Relaxed structures from a DFT study of these cases:
- an O vacancy with added 2 F near the interface of SiO2 on the polar faces of GaN
- an O vacancy near the interface of SiO2 on the polar faces of GaN

They can include metastable forms and reference structures, such as a clean host or a free molecule. Learned potentials proposed many of the starting structures, and made any amorphous part.

A periodic cell (F2Ga79H6N75O72Si33), relaxed in r2SCAN:
267
Lattice="11.4786 0 0 -0.4415 11.4701 0 0.483 -0.349 25.1699" pbc="T T T"
N 2.3 8.884 0.433
N 8.461 7.24 0.515
N 4.6 11.151 0.592
N 9.383 4.218 0.698
N 6.253 4.92 0.738
N 3.226 5.771 0.714
N 0.116 6.514 0.716
N 5.416 8.052 0.681
N 1.016 3.508 0.848
N 10.714 9.602 0.825
N 7.728 10.391 0.834
N 1.892 0.498 0.851
N 10.32 1.224 0.903
N 7.203 1.963 0.887
N 4.117 2.764 0.961
Ga 4.076 9.387 1.206
Ga 3.728 0.923 1.336
Ga 8.018 5.469 1.266
Ga 1.881 7.097 1.256
Ga 10.257 7.774 1.251
Ga 7.202 8.588 1.323
Ga 1.032 10.127 1.321
Ga 6.764 0.151 1.373
Ga 8.982 2.468 1.432
Ga 2.769 4.036 1.436
Ga 11.124 4.774 1.361
Ga 5.003 6.242 1.364
Ga 0.569 1.745 1.497
Ga 5.889 3.226 1.518
Ga 9.459 10.927 1.49
N 1.906 7.089 3.237
N 10.259 7.821 3.24
N 4.101 9.36 3.209
N 6.764 0.165 3.336
N 3.693 0.934 3.32
N 11.155 4.765 3.32
N 8.07 5.537 3.255
N 4.998 6.298 3.306
N 7.2 8.579 3.275
N 1.031 10.113 3.283
N 0.593 1.725 3.418
N 8.963 2.48 3.384
N 5.886 3.234 3.431
N 2.777 4.022 3.371
N 9.427 10.89 3.414
Ga 3.226 5.821 3.941
Ga 0.13 6.568 3.893
Ga 8.517 7.303 3.932
Ga 5.423 8.092 3.913
Ga 2.361 8.853 3.92
Ga 10.749 9.584 3.944
Ga 4.557 11.121 3.946
Ga 1.926 0.425 3.951
Ga 10.299 1.216 4.018
Ga 7.206 1.943 4.008
Ga 4.102 2.723 3.989
Ga 1.009 3.521 3.998
Ga 9.384 4.281 3.965
Ga 6.327 5.041 3.976
Ga 7.645 10.359 3.965
N 1.919 0.437 5.907
N 7.202 1.961 5.948
N 4.112 2.74 5.938
N 1.015 3.514 5.936
N 9.388 4.285 5.919
N 6.324 5.048 5.925
N 3.244 5.822 5.888
N 0.143 6.574 5.861
N 8.523 7.319 5.896
N 5.443 8.093 5.885
N 2.371 8.861 5.882
N 10.76 9.608 5.899
N 7.651 10.369 5.921
N 4.567 11.131 5.912
N 10.306 1.213 5.967
Ga 3.682 0.943 6.534
Ga 2.788 4.046 6.524
Ga 11.161 4.799 6.526
Ga 1.909 7.079 6.518
Ga 10.29 7.832 6.532
Ga 1.046 10.126 6.535
Ga 9.425 10.876 6.537
Ga 6.773 0.175 6.564
Ga 0.611 1.717 6.557
Ga 8.965 2.495 6.553
Ga 5.89 3.264 6.558
Ga 8.073 5.553 6.595
Ga 5.004 6.317 6.569
Ga 7.204 8.589 6.558
Ga 4.131 9.352 6.561
N 6.787 0.189 8.523
N 3.69 0.957 8.485
N 0.633 1.718 8.536
N 8.962 2.488 8.495
N 5.896 3.276 8.51
N 2.784 4.068 8.454
N 11.158 4.798 8.467
N 5.018 6.313 8.534
N 1.918 7.08 8.457
N 10.283 7.855 8.48
N 7.211 8.599 8.52
N 4.15 9.356 8.535
N 1.066 10.142 8.497
N 9.438 10.883 8.495
N 8.066 5.549 8.557
Ga 10.297 1.22 9.053
Ga 4.097 2.783 9.052
Ga 1.033 3.564 9.083
Ga 9.408 4.266 9.147
Ga 0.147 6.588 9.095
Ga 2.358 8.834 9.129
Ga 10.788 9.618 9.125
Ga 7.673 10.374 9.15
Ga 4.573 11.171 9.119
Ga 1.97 0.427 9.165
Ga 7.198 1.989 9.157
Ga 3.24 5.828 9.175
Ga 8.532 7.333 9.195
Ga 5.478 8.067 9.206
Ga 6.304 5.036 9.258
N 4.051 2.819 10.933
N 10.334 1.227 11.011
N 1.004 3.561 11.047
N 0.144 6.608 10.992
N 7.18 1.985 11.118
N 9.406 4.219 11.075
N 3.238 5.836 11.093
N 8.52 7.331 11.143
N 2.385 8.842 11.073
N 10.85 9.65 11.078
N 7.731 10.397 11.112
N 4.562 11.191 11.095
N 5.486 8.088 11.22
N 2.001 0.465 11.261
N 6.274 5.015 11.287
Ga 0.625 1.761 11.377
Ga 4.138 9.383 11.477
Ga 9.521 10.9 11.543
Ga 6.809 0.191 11.738
Ga 3.812 1.11 11.744
Ga 8.968 2.459 11.733
Ga 5.772 3.176 11.734
Ga 11.157 4.852 11.664
Ga 10.327 7.843 11.699
Ga 2.775 4.07 11.762
Ga 8.105 5.517 11.784
Ga 1.879 7.049 11.823
Ga 7.272 8.625 11.896
Ga 1.114 10.081 11.866
Ga 4.924 6.312 11.972
O 4.886 2.042 13.194
H 2.715 3.929 13.276
H 1.75 6.991 13.331
F 10.674 -0.095 13.435
O 8.956 1.807 13.445
O 11.156 5.229 13.421
F 10.223 8.232 13.413
O 6.575 -0.171 13.466
O 8.461 5.334 13.527
O 1.431 9.774 13.613
O 7.229 8.901 13.692
O 4.743 6.331 13.795
Si 9.849 5.293 14.345
Si 9.638 0.778 14.443
Si 6.899 10.283 14.451
Si 4.928 2.397 14.809
O 6.096 3.546 14.883
O 3.144 8.071 14.936
Si 2.307 9.463 14.917
O 3.417 10.66 14.952
O 8.273 11.052 14.961
Si 3.878 6.634 15.133
O 9.856 3.929 15.223
O 3.463 2.91 15.268
O 2.738 5.46 15.338
O 9.868 6.515 15.424
O 10.602 1.454 15.53
O 0.898 3.414 15.75
O 5.908 10.142 15.731
O 5.345 1.16 15.754
Si 2.422 3.977 15.919
O 7.463 5.673 16.043
Si 4.591 11.052 15.997
Si 10.84 2.997 16.066
Si 6.809 4.182 16.206
O 1.436 9.514 16.264
O 4.766 6.704 16.535
Si 8.657 6.737 16.451
O 8.271 8.322 16.602
O 7.827 3.091 16.825
O 10.438 9.862 16.898
O 5.605 4.357 17.284
O 2.632 4.014 17.5
Si 8.967 9.503 17.484
Si 0.444 9.565 17.507
O 4.068 10.784 17.498
O 10.32 3.061 17.618
O 7.986 10.78 17.712
Si 5.258 5.843 17.847
O 9.14 6.315 17.941
Si 8.764 3.015 18.155
O 0.489 8.155 18.328
O 0.899 10.776 18.509
O 6.595 6.31 18.692
O 8.494 1.634 18.931
Si 2.712 4.795 18.893
O 4.048 5.722 18.912
Si 4.762 -0.228 19.03
Si 7.909 0.135 19.027
O 9.313 9.037 19.006
O 6.32 0.145 19.149
O 1.425 5.75 19.106
Si 8.119 5.837 19.101
O 8.323 4.22 19.161
O 3.927 1.136 19.301
Si 0.958 7.225 19.573
Si 1.116 -0.211 20.049
O 2.787 3.603 19.964
O 3.9 10.007 20.011
O 1.596 1.309 20.349
Si 3.053 2.057 20.315
O 2.241 7.926 20.267
Si 9.376 9.978 20.334
O 8.035 10.871 20.364
O 10.589 11.047 20.384
O 8.569 6.505 20.502
O 11.212 7.005 20.635
Si 2.775 9.296 20.941
O 1.524 10.316 21.047
Si 9.763 7.264 21.296
O 9.513 8.857 21.471
O 3.915 2.193 21.677
O 5.342 0.055 22.316
O 3.212 8.916 22.466
Si 4.825 1.492 22.795
O 9.671 6.72 22.848
O 5.735 8.981 23.391
O 4.917 4.482 23.506
O 11.081 4.583 23.54
O 1.087 7.679 23.529
O 9.775 2.239 23.621
O 6.047 2.255 23.552
O 8.366 4.419 23.627
O 2.328 5.081 23.556
O 1.131 1.221 23.732
O 6.983 6.583 23.656
O 7.796 -0.227 23.791
O 4.29 6.929 23.797
Si 2.268 8.722 23.786
O 8.338 8.656 23.818
Ga 5.609 10.722 23.757
O 9.924 10.674 23.812
Ga 0.752 5.919 23.921
Si 8.537 7.07 23.945
O 1.642 10.23 23.873
O 3.712 1.048 23.96
Si 9.795 3.78 24.042
Ga 6.605 4.021 23.954
Ga 10.866 0.914 24.097
Si 3.78 5.407 24.085
Si 5.745 7.584 24.079
Si 8.457 10.191 24.23
Si 2.317 0.306 24.262
H 7.661 1.584 25.03
H 1.507 3.109 24.993
H 11.143 9.372 24.978
H 4.678 2.444 25.116

A periodic cell (F2Ga79H6N75O72Si33, charge +2), relaxed in r2SCAN:
267
Lattice="11.4786 0 0 -0.4415 11.4701 0 0.483 -0.349 25.1699" pbc="T T T"
N 2.312 8.872 0.432
N 8.467 7.227 0.517
N 4.608 11.143 0.606
N 9.393 4.207 0.709
N 6.263 4.911 0.746
N 3.236 5.76 0.722
N 0.127 6.503 0.721
N 5.421 8.041 0.686
N 10.721 9.588 0.831
N 1.904 0.487 0.851
N 10.329 1.21 0.91
N 7.214 1.952 0.897
N 1.024 3.495 0.856
N 7.735 10.382 0.852
N 4.126 2.748 0.96
Ga 4.082 9.375 1.209
Ga 3.733 0.908 1.346
Ga 8.031 5.459 1.27
Ga 1.889 7.09 1.257
Ga 10.264 7.76 1.251
Ga 7.211 8.576 1.324
Ga 1.041 10.114 1.315
Ga 6.774 0.139 1.387
Ga 8.996 2.456 1.437
Ga 2.778 4.022 1.435
Ga 11.135 4.764 1.364
Ga 5.012 6.235 1.368
Ga 0.578 1.729 1.498
Ga 5.898 3.214 1.519
Ga 9.469 10.913 1.497
N 1.92 7.073 3.248
N 4.114 9.343 3.219
N 3.702 0.915 3.331
N 11.168 4.747 3.33
N 8.084 5.518 3.266
N 5.013 6.281 3.315
N 10.272 7.803 3.251
N 7.214 8.561 3.285
N 1.042 10.095 3.284
N 6.779 0.146 3.352
N 0.605 1.703 3.425
N 8.979 2.46 3.394
N 5.898 3.215 3.437
N 2.792 4.002 3.373
N 9.441 10.87 3.425
Ga 3.24 5.8 3.938
Ga 0.144 6.55 3.897
Ga 8.531 7.283 3.94
Ga 5.439 8.076 3.919
Ga 2.373 8.841 3.925
Ga 1.936 0.401 3.963
Ga 10.313 1.191 4.032
Ga 7.222 1.923 4.016
Ga 4.115 2.701 3.993
Ga 1.024 3.497 3.997
Ga 9.398 4.258 3.972
Ga 6.342 5.02 3.982
Ga 10.765 9.565 3.953
Ga 7.663 10.338 3.978
Ga 4.57 11.102 3.956
N 1.927 0.407 5.921
N 4.124 2.716 5.945
N 1.034 3.486 5.938
N 9.403 4.257 5.931
N 6.342 5.024 5.936
N 3.266 5.796 5.891
N 0.161 6.551 5.877
N 8.538 7.293 5.909
N 5.462 8.073 5.896
N 2.384 8.853 5.894
N 10.777 9.584 5.915
N 7.675 10.344 5.94
N 4.582 11.112 5.922
N 10.322 1.184 5.981
N 7.222 1.938 5.958
Ga 3.687 0.917 6.545
Ga 2.801 4.021 6.527
Ga 11.178 4.765 6.521
Ga 1.937 7.067 6.499
Ga 10.3 7.816 6.538
Ga 6.791 0.152 6.571
Ga 0.625 1.693 6.578
Ga 8.985 2.464 6.575
Ga 5.904 3.237 6.561
Ga 8.091 5.528 6.608
Ga 5.023 6.299 6.568
Ga 7.223 8.567 6.575
Ga 4.148 9.335 6.569
Ga 1.05 10.107 6.576
Ga 9.448 10.851 6.574
N 1.968 7.071 8.441
N 6.808 0.157 8.525
N 3.687 0.926 8.492
N 0.651 1.696 8.539
N 8.989 2.449 8.517
N 5.908 3.24 8.511
N 2.794 4.042 8.466
N 11.177 4.755 8.466
N 5.042 6.292 8.541
N 10.3 7.818 8.497
N 7.241 8.566 8.543
N 4.174 9.332 8.543
N 9.476 10.843 8.539
N 8.083 5.517 8.579
N 1.061 10.113 8.555
Ga 4.109 2.742 9.047
Ga 0.195 6.549 9.006
Ga 10.343 1.188 9.117
Ga 1.044 3.514 9.123
Ga 3.265 5.799 9.147
Ga 2.388 8.827 9.143
Ga 4.587 11.154 9.117
Ga 1.962 0.419 9.235
Ga 7.218 1.953 9.161
Ga 9.427 4.226 9.158
Ga 8.556 7.297 9.218
Ga 5.504 8.048 9.221
Ga 10.795 9.558 9.207
Ga 7.698 10.352 9.169
Ga 6.312 4.996 9.255
N 4.05 2.787 10.932
N 0.264 6.571 10.884
N 10.373 1.178 11.045
N 7.192 1.959 11.114
N 1.015 3.562 11.075
N 9.431 4.192 11.102
N 3.291 5.821 11.091
N 2.434 8.841 11.103
N 7.749 10.368 11.121
N 4.577 11.186 11.073
N 8.557 7.277 11.199
N 5.527 8.071 11.24
N 10.827 9.507 11.245
N 1.995 0.433 11.262
N 6.263 4.971 11.267
Ga 4.197 9.39 11.509
Ga 11.177 4.867 11.622
Ga 9.528 10.871 11.606
Ga 6.82 0.17 11.742
Ga 3.798 1.068 11.745
Ga 0.626 1.762 11.698
Ga 8.996 2.405 11.736
Ga 5.777 3.13 11.741
Ga 2.792 4.046 11.723
Ga 1.948 7.05 11.74
Ga 10.384 7.621 11.712
Ga 8.072 5.448 11.782
Ga 7.302 8.617 11.919
Ga 1.132 10.076 11.9
Ga 4.972 6.298 11.985
O 10.688 6.02 13.093
O 4.903 2.004 13.179
H 2.829 4.015 13.265
H 1.742 6.914 13.268
O 8.824 1.788 13.44
F 0.546 2.04 13.445
O 6.039 11.074 13.4
F 10.518 -0.175 13.518
O 8.228 5.242 13.557
O 1.305 9.662 13.647
O 7.44 8.878 13.721
O 4.757 6.393 13.797
Si 9.642 5.513 14.269
Si 9.538 0.821 14.479
Si 6.892 10.215 14.469
Si 4.92 2.36 14.8
O 6.013 3.575 14.88
O 10.146 4.151 14.95
O 3.023 8.01 14.916
Si 2.233 9.433 14.939
O 3.366 10.607 14.936
O 8.141 11.128 15.026
Si 3.842 6.619 15.116
O 2.736 5.392 15.221
O 3.453 2.844 15.274
O 9.618 6.748 15.31
O 10.416 1.573 15.579
O 5.37 1.094 15.688
O 5.843 10.027 15.694
O 0.935 3.383 15.818
Si 2.443 3.94 15.92
Si 10.838 3.11 15.979
O 7.322 5.786 16.01
Si 4.566 10.997 15.966
Si 6.73 4.263 16.175
O 1.385 9.521 16.291
Si 8.475 6.878 16.442
O 4.666 6.699 16.544
O 8.112 8.453 16.637
O 7.851 3.232 16.703
O 10.371 9.873 16.874
O 5.58 4.394 17.311
O 10.276 3.305 17.503
O 2.697 4.125 17.479
Si 0.369 9.583 17.519
Si 8.895 9.598 17.5
O 4.073 10.787 17.484
O 7.939 10.886 17.709
Si 5.208 5.88 17.872
O 9.06 6.413 17.875
Si 8.745 3.144 18.069
O 0.417 8.164 18.317
O 0.814 10.788 18.526
O 6.548 6.399 18.674
O 8.49 1.753 18.834
Si 2.693 4.847 18.909
Si 4.75 -0.18 19.007
Si 7.885 0.266 19.011
O 4.03 5.772 18.969
O 9.258 9.136 19.017
O 6.291 0.27 19.14
O 8.267 4.31 19.099
O 1.396 5.787 19.122
Si 8.074 5.923 19.07
O 3.867 1.16 19.249
Si 0.923 7.269 19.571
O 2.753 3.626 19.946
O 3.91 10.063 20.011
Si 1.08 -0.18 20.068
O 2.215 7.991 20.227
O 1.552 1.347 20.337
Si 3.012 2.076 20.282
Si 9.319 10.061 20.357
O 8.017 11.015 20.355
O 8.547 6.567 20.469
O 10.569 11.08 20.458
O 11.185 7.086 20.647
Si 2.772 9.341 20.921
O 1.537 10.378 21.054
Si 9.724 7.328 21.286
O 9.417 8.912 21.477
O 3.893 2.177 21.643
O 5.401 0.082 22.313
O 3.21 8.933 22.445
Si 4.803 1.5 22.767
O 9.652 6.745 22.828
O 5.707 8.981 23.405
O 6.016 2.285 23.528
O 4.927 4.48 23.506
O 11.081 4.583 23.544
O 1.106 7.66 23.522
O 9.77 2.229 23.641
O 8.382 4.429 23.634
O 2.331 5.049 23.572
O 1.133 1.215 23.742
O 6.974 6.566 23.661
O 7.796 -0.228 23.812
O 4.288 6.916 23.794
O 8.301 8.646 23.847
Si 2.277 8.714 23.769
Ga 5.61 10.722 23.777
O 9.924 10.656 23.828
O 3.717 1.016 23.935
Ga 0.761 5.908 23.917
Si 8.532 7.06 23.943
O 1.633 10.213 23.883
Si 9.805 3.774 24.048
Ga 6.625 4.058 23.954
Ga 10.867 0.899 24.093
Si 3.778 5.396 24.094
Si 5.741 7.578 24.081
Si 8.455 10.182 24.245
Si 2.316 0.289 24.258
H 7.687 1.565 25.041
H 1.513 3.095 25.001
H 11.148 9.359 24.984
H 4.686 2.423 25.114

A periodic cell (F2Ga79H6N75O72Si33), relaxed in r2SCAN:
267
Lattice="11.4786 0 0 -0.4415 11.4701 0 0.483 -0.349 25.1699" pbc="T T T"
N 2.31 8.848 0.434
N 8.466 7.2 0.504
N 4.603 11.114 0.609
N 9.389 4.181 0.7
N 6.257 4.877 0.744
N 3.228 5.731 0.718
N 0.124 6.48 0.717
N 5.417 8.008 0.689
N 1.897 0.462 0.843
N 10.716 9.563 0.827
N 7.728 10.354 0.85
N 10.322 1.187 0.909
N 7.207 1.922 0.9
N 1.015 3.467 0.85
N 4.118 2.72 0.966
Ga 4.079 9.346 1.216
Ga 8.022 5.43 1.265
Ga 1.887 7.062 1.262
Ga 10.259 7.735 1.252
Ga 7.206 8.546 1.324
Ga 1.037 10.089 1.315
Ga 6.767 0.112 1.394
Ga 3.725 0.88 1.352
Ga 8.986 2.43 1.44
Ga 2.769 3.993 1.436
Ga 11.128 4.738 1.364
Ga 5.005 6.198 1.369
Ga 0.571 1.701 1.501
Ga 5.889 3.182 1.524
Ga 9.462 10.888 1.498
N 1.904 7.042 3.245
N 10.256 7.772 3.245
N 4.097 9.311 3.217
N 3.683 0.883 3.332
N 11.152 4.716 3.325
N 8.068 5.486 3.257
N 4.995 6.247 3.31
N 7.198 8.53 3.281
N 1.026 10.066 3.281
N 6.762 0.115 3.355
N 0.588 1.67 3.422
N 8.961 2.429 3.392
N 5.88 3.182 3.439
N 2.773 3.97 3.369
N 9.424 10.84 3.423
Ga 3.222 5.766 3.941
Ga 0.126 6.518 3.9
Ga 8.514 7.25 3.935
Ga 5.419 8.042 3.917
Ga 2.353 8.81 3.926
Ga 1.916 0.371 3.969
Ga 10.296 1.163 4.033
Ga 7.204 1.895 4.02
Ga 4.094 2.672 3.997
Ga 1.006 3.465 4.001
Ga 9.38 4.228 3.971
Ga 6.324 4.989 3.98
Ga 10.747 9.536 3.952
Ga 7.646 10.307 3.979
Ga 4.55 11.072 3.957
N 1.898 0.371 5.926
N 4.095 2.68 5.945
N 1.005 3.446 5.934
N 9.377 4.218 5.927
N 6.316 4.988 5.928
N 3.237 5.755 5.886
N 0.133 6.514 5.873
N 8.514 7.255 5.901
N 5.431 8.036 5.89
N 2.356 8.818 5.89
N 10.749 9.549 5.912
N 7.649 10.308 5.942
N 4.553 11.075 5.92
N 10.296 1.146 5.982
N 7.197 1.904 5.96
Ga 3.661 0.883 6.547
Ga 2.768 3.982 6.54
Ga 11.154 4.723 6.525
Ga 1.913 7.026 6.5
Ga 10.276 7.778 6.535
Ga 6.76 0.117 6.565
Ga 0.596 1.657 6.587
Ga 8.962 2.426 6.577
Ga 5.873 3.202 6.56
Ga 8.064 5.487 6.599
Ga 4.993 6.256 6.566
Ga 7.193 8.522 6.562
Ga 4.119 9.296 6.567
Ga 1.023 10.067 6.575
Ga 9.425 10.814 6.572
N 1.935 7.029 8.429
N 6.764 0.122 8.521
N 3.655 0.888 8.492
N 8.963 2.406 8.524
N 5.87 3.205 8.508
N 2.749 3.997 8.472
N 11.145 4.71 8.461
N 5.003 6.247 8.528
N 10.264 7.783 8.493
N 7.198 8.516 8.527
N 4.133 9.294 8.542
N 9.438 10.802 8.546
N 0.607 1.652 8.55
N 8.048 5.476 8.567
N 1.02 10.072 8.555
Ga 0.165 6.507 9
Ga 10.307 1.144 9.135
Ga 4.068 2.711 9.059
Ga 9.395 4.195 9.15
Ga 2.342 8.777 9.143
Ga 7.646 10.302 9.13
Ga 4.544 11.114 9.118
Ga 1.928 0.38 9.229
Ga 7.182 1.925 9.15
Ga 1.003 3.472 9.15
Ga 3.227 5.757 9.166
Ga 8.519 7.252 9.205
Ga 5.456 7.998 9.203
Ga 10.759 9.516 9.204
Ga 6.275 4.961 9.251
N 4.012 2.747 10.942
N 0.219 6.528 10.863
N 10.318 1.109 11.097
N 7.159 1.927 11.098
N 0.952 3.493 11.109
N 9.387 4.165 11.091
N 3.239 5.77 11.085
N 2.371 8.791 11.096
N 7.673 10.303 11.078
N 4.534 11.133 11.097
N 1.967 0.39 11.23
N 8.513 7.232 11.184
N 5.466 8.016 11.222
N 6.228 4.934 11.267
N 10.777 9.475 11.3
Ga 4.13 9.326 11.486
Ga 11.135 4.837 11.601
Ga 9.431 10.8 11.557
Ga 6.779 0.137 11.69
Ga 3.756 1.038 11.738
Ga 0.593 1.693 11.736
Ga 8.954 2.387 11.732
Ga 5.738 3.096 11.744
Ga 10.348 7.563 11.709
Ga 2.741 4.007 11.772
Ga 8.033 5.405 11.79
Ga 1.896 6.988 11.778
Ga 7.24 8.548 11.875
Ga 1.114 10.051 11.904
Ga 4.908 6.238 11.977
O 10.63 6.033 13.063
O 4.901 2.047 13.213
H 2.735 3.947 13.292
H 1.649 6.904 13.277
O 6.176 11.237 13.418
F 0.586 1.616 13.5
O 8.892 2.03 13.481
O 8.202 5.234 13.579
O 7.337 8.836 13.672
O 1.386 9.797 13.668
O 4.75 6.311 13.803
Si 9.617 5.556 14.265
Si 7.058 10.275 14.362
O 8.561 11.019 14.505
Si 9.086 1.175 14.804
Si 4.933 2.442 14.822
O 3.095 8.056 14.804
O 6.061 3.632 14.897
Si 2.354 9.489 14.909
O 3.56 10.584 14.899
O 10.192 4.263 15.005
Si 3.843 6.655 15.105
O 3.492 2.972 15.308
O 2.704 5.492 15.311
O 9.577 6.831 15.261
O 10.371 1.689 15.639
O 5.289 1.184 15.749
F 7.822 1.372 15.729
O 6.112 10.247 15.695
O 0.959 3.411 15.798
Si 2.445 4.021 15.949
O 7.212 6.015 15.945
Si 4.715 11.054 15.947
Si 10.862 3.196 16.021
Si 6.72 4.452 16.138
O 1.566 9.553 16.304
Si 8.445 7 16.394
O 4.648 6.832 16.545
O 8.196 8.591 16.624
O 7.954 3.642 16.752
O 10.535 9.874 16.846
O 5.552 4.521 17.266
O 2.642 4.152 17.526
Si 0.52 9.579 17.505
Si 9.055 9.682 17.477
O 4.208 10.749 17.456
O 10.346 3.439 17.564
O 8.187 11.036 17.643
O 9.012 6.481 17.82
Si 5.192 5.996 17.853
Si 8.799 3.341 18.1
O 0.526 8.143 18.279
O 0.944 10.765 18.543
O 6.534 6.484 18.677
O 8.464 1.909 18.759
Si 8.013 0.371 18.929
Si 2.731 4.877 18.943
Si 4.876 -0.208 18.977
O 4.021 5.866 18.953
O 9.379 9.23 19.005
O 6.427 0.22 19.07
Si 8.068 6.04 19.067
O 4.013 1.145 19.246
O 8.34 4.442 19.212
O 1.424 5.785 19.25
Si 0.969 7.3 19.595
O 2.931 3.653 19.959
O 4.025 10.035 19.987
Si 1.218 -0.137 20.06
O 2.242 8.055 20.241
O 1.672 1.403 20.261
Si 3.157 2.09 20.262
Si 9.43 10.16 20.344
O 8.175 11.17 20.287
O 8.535 6.755 20.43
O 10.715 11.128 20.476
O 11.191 7.181 20.632
Si 2.873 9.375 20.934
O 1.699 10.48 21.073
Si 9.734 7.431 21.281
O 9.458 9.02 21.48
O 3.994 2.171 21.642
O 5.364 0.018 22.332
O 3.257 8.919 22.456
Si 4.85 1.461 22.792
O 9.644 6.771 22.788
O 5.732 8.951 23.413
O 4.927 4.454 23.508
O 11.059 4.601 23.535
O 1.134 7.64 23.504
O 6.064 2.223 23.564
O 9.794 2.223 23.615
O 8.373 4.411 23.632
O 2.333 5.028 23.563
O 1.13 1.181 23.728
O 6.976 6.551 23.651
O 7.801 -0.253 23.805
O 4.281 6.897 23.8
O 8.316 8.629 23.839
Si 2.304 8.693 23.769
O 9.925 10.641 23.835
Ga 5.614 10.691 23.784
O 3.709 1.032 23.937
Ga 0.772 5.893 23.923
Si 8.531 7.042 23.93
O 1.658 10.192 23.871
Si 9.801 3.763 24.043
Ga 6.614 3.99 23.961
Ga 10.866 0.885 24.103
Si 3.784 5.369 24.089
Si 5.74 7.548 24.087
Si 8.456 10.162 24.247
Si 2.325 0.273 24.25
H 7.661 1.537 25.043
H 1.508 3.064 24.996
H 11.142 9.337 24.981
H 4.679 2.392 25.12
